Relaxed crystal structures

Sm2HfN3 (P-3m1), relaxed in r2SCAN:
{"group": "P-3m1", "cell": {"a": 3.4, "c": 8.564}, "sites": [["Sm", "2d", "1/3", "2/3", 0.3301], ["Hf", "1a", 0, 0, 0], ["N", "1b", 0, 0, 0.5], ["N", "2d", "1/3", "2/3", 0.8622]]}

Nd2HfN3 (P-3m1), relaxed in r2SCAN:
{"group": "P-3m1", "cell": {"a": 3.434, "c": 8.738}, "sites": [["Nd", "2d", "1/3", "2/3", 0.3292], ["Hf", "1a", 0, 0, 0], ["N", "1b", 0, 0, 0.5], ["N", "2d", "1/3", "2/3", 0.8669]]}

Ce2HfN3 (P-3m1), relaxed in r2SCAN:
{"group": "P-3m1", "cell": {"a": 3.377, "c": 8.716}, "sites": [["Ce", "2d", "1/3", "2/3", 0.3275], ["Hf", "1a", 0, 0, 0], ["N", "1b", 0, 0, 0.5], ["N", "2d", "1/3", "2/3", 0.8641]]}

Eu2HfN3 (P-3m1), relaxed in r2SCAN:
{"group": "P-3m1", "cell": {"a": 3.386, "c": 8.722}, "sites": [["Eu", "2d", "1/3", "2/3", 0.3311], ["Hf", "1a", 0, 0, 0], ["N", "1b", 0, 0, 0.5], ["N", "2d", "1/3", "2/3", 0.8666]]}

Sm2HfN3 (C2/m), relaxed in r2SCAN:
{"group": "C2/m", "cell": {"a": 5.925, "b": 10.247, "c": 5.984, "beta": 109.28}, "sites": [["Sm", "2a", 0, 0, 0], ["Sm", "2d", 0, 0.5, 0.5], ["Sm", "4g", 0, 0.3348, 0], ["Hf", "4h", 0, 0.1662, 0.5], ["N", "4i", 0.2179, 0, 0.7209], ["N", "8j", 0.2466, 0.1775, 0.2742]]}

Sm2HfN3 (C2/c), relaxed in r2SCAN:
{"group": "C2/c", "cell": {"a": 6.006, "b": 10.318, "c": 5.9, "beta": 109.35}, "sites": [["Hf", "4e", 0, 0.0761, 0.25], ["Sm", "4e", 0, 0.4145, 0.25], ["Sm", "4e", 0, 0.7476, 0.25], ["N", "4d", 0.25, 0.25, 0.5], ["N", "8f", 0.283, 0.5731, 0.503]]}

Sm2HfN3 (Immm), relaxed in r2SCAN:
{"group": "Immm", "cell": {"a": 4.11, "b": 3.491, "c": 13.01}, "sites": [["Hf", "2a", 0, 0, 0], ["Sm", "4i", 0, 0, 0.3459], ["N", "2b", 0.5, 0, 0], ["N", "4i", 0, 0, 0.166]]}

Sm2HfN3 (Fddd), relaxed in r2SCAN:
{"group": "Fddd", "origin": 2, "cell": {"a": 6.891, "b": 9.716, "c": 20.474}, "sites": [["Hf", "16g", 0.125, 0.125, 0.7083], ["Sm", "16g", 0.125, 0.125, 0.0424], ["Sm", "16g", 0.125, 0.125, 0.8755], ["N", "16e", 0.8451, 0.125, 0.125], ["N", "32h", 0.6379, 0.3616, 0.0363]]}

Sm2HfN3 (P21/m), relaxed in r2SCAN:
{"group": "P2_1/m", "cell": {"a": 5.992, "b": 3.401, "c": 8.407, "beta": 90.75}, "sites": [["Sm", "2e", 0.0817, 0.25, 0.1627], ["Sm", "2e", 0.748, 0.25, 0.4999], ["Hf", "2e", 0.4186, 0.25, 0.8361], ["N", "2e", 0.1066, 0.25, 0.6801], ["N", "2e", 0.4338, 0.25, 0.3112], ["N", "2e", 0.7149, 0.25, 0.0081]]}
